Relaxed surfaces of Sc2CoGe6 (Amm2)

Miller indices refer to the conventional cell with roughly a = 3.9 Å, b = 3.9 Å, c = 20.9 Å. A slab's termination, or an adsorbate's site, needn't be the most stable one. Unless it was free, the lattice is the bulk crystal's, which may come from another functional.

A (001) slab (1 Co, 6 Ge and 2 Sc atoms), relaxed in RPBE with the first 5 atoms held:
9
Lattice="3.9355 0 0 0 3.9919 0 0 0 23.3117" pbc="T T F"
Ge 0 0 6.211
Ge 1.968 1.996 6.23
Ge 0 0 8.773
Ge 1.968 1.996 8.802
Co 1.968 0 9.998
Sc 0 1.996 11.2
Ge 1.968 0 12.256
Ge 0 0 14.13
Sc 1.968 1.996 14.282

A (001) slab (1 Co, 6 Ge and 2 Sc atoms), relaxed in RPBE with the first 5 atoms held:
9
Lattice="3.9355 0 0 0 3.9919 0 0 0 23.3117" pbc="T T F"
Sc 1.968 1.996 6.523
Ge 0 0 6.672
Ge 1.968 0 8.55
Sc 0 1.996 9.571
Co 1.968 0 10.814
Ge 1.968 1.996 12.046
Ge 0 0 12.104
Ge 1.968 1.996 14.618
Ge 0 0 14.663

A (001) slab with C added as an adsorbate (1 C, 2 Co, 12 Ge and 4 Sc atoms), relaxed in RPBE with the first 10 atoms held:
19
Lattice="3.9355 3.9919 0 -3.9355 3.9919 0 0 0 23.3117" pbc="T T F"
Ge 0 0 6.211
Ge -1.968 1.996 6.23
Ge 1.968 1.996 6.23
Ge 0 3.992 6.211
Ge 0 0 8.773
Ge -1.968 1.996 8.802
Ge 1.968 1.996 8.802
Ge 0 3.992 8.773
Co -1.968 3.992 9.998
Co 1.968 3.992 9.998
Sc 0 1.996 11.202
Sc 0 5.988 11.156
Ge -1.968 3.992 12.277
Ge 1.968 3.992 12.277
Ge 0 0.116 14.333
Ge 0 3.876 14.333
Sc -1.828 5.988 14.315
Sc 1.828 5.988 14.315
C 0 1.996 14.935

A (001) slab with C added as an adsorbate (1 C, 2 Co, 12 Ge and 4 Sc atoms), relaxed in RPBE with the first 10 atoms held:
19
Lattice="3.9355 3.9919 0 -3.9355 3.9919 0 0 0 23.3117" pbc="T T F"
Ge 0 0 6.211
Ge -1.968 1.996 6.23
Ge 1.968 1.996 6.23
Ge 0 3.992 6.211
Ge 0 0 8.773
Ge -1.968 1.996 8.802
Ge 1.968 1.996 8.802
Ge 0 3.992 8.773
Co -1.968 3.992 9.998
Co 1.968 3.992 9.998
Sc 0 2.082 11.133
Sc 0 6.057 11.184
Ge -1.947 4.134 12.248
Ge 1.947 4.134 12.248
Ge 0 7.545 13.831
Ge 0 3.967 13.991
Sc -1.699 1.791 14.546
Sc 1.699 1.791 14.546
C 0 0.802 15.325

A (001) slab with CH3 added as an adsorbate (1 C, 2 Co, 12 Ge, 3 H and 4 Sc atoms), relaxed in RPBE with the first 10 atoms held:
22
Lattice="3.9355 3.9919 0 -3.9355 3.9919 0 0 0 23.3117" pbc="T T F"
Ge 0 0 6.211
Ge -1.968 1.996 6.23
Ge 1.968 1.996 6.23
Ge 0 3.992 6.211
Ge 0 0 8.773
Ge -1.968 1.996 8.802
Ge 1.968 1.996 8.802
Ge 0 3.992 8.773
Co -1.968 3.992 9.998
Co 1.968 3.992 9.998
Sc 0.018 1.995 11.216
Sc -0.02 5.987 11.215
Ge -1.968 3.984 12.251
Ge 1.967 3.998 12.252
Ge -0.003 3.992 13.992
Ge 0.001 7.981 13.992
Sc 1.966 1.995 14.293
Sc -1.964 1.992 14.574
C 1.997 5.953 16.805
H -0.931 2.156 17.215
H -2.607 2.729 17.234
H 1.67 4.983 17.22

A (001) slab with CH3 added as an adsorbate (1 C, 2 Co, 12 Ge, 3 H and 4 Sc atoms), relaxed in RPBE with the first 10 atoms held:
22
Lattice="3.9355 3.9919 0 -3.9355 3.9919 0 0 0 23.3117" pbc="T T F"
Ge 0 0 6.211
Ge -1.968 1.996 6.23
Ge 1.968 1.996 6.23
Ge 0 3.992 6.211
Ge 0 0 8.773
Ge -1.968 1.996 8.802
Ge 1.968 1.996 8.802
Ge 0 3.992 8.773
Co -1.968 3.992 9.998
Co 1.968 3.992 9.998
Sc -0.006 1.99 11.198
Sc 0.003 5.983 11.198
Ge 1.964 3.98 12.234
Ge -1.97 3.989 12.271
Ge 0.185 3.99 14.02
Ge 3.746 3.99 14.016
Sc -1.971 2.216 14.42
Sc -1.97 5.753 14.501
C -1.98 4.261 16.358
H -2.039 3.204 16.702
H -2.87 4.722 16.834
H -1.076 4.65 16.866
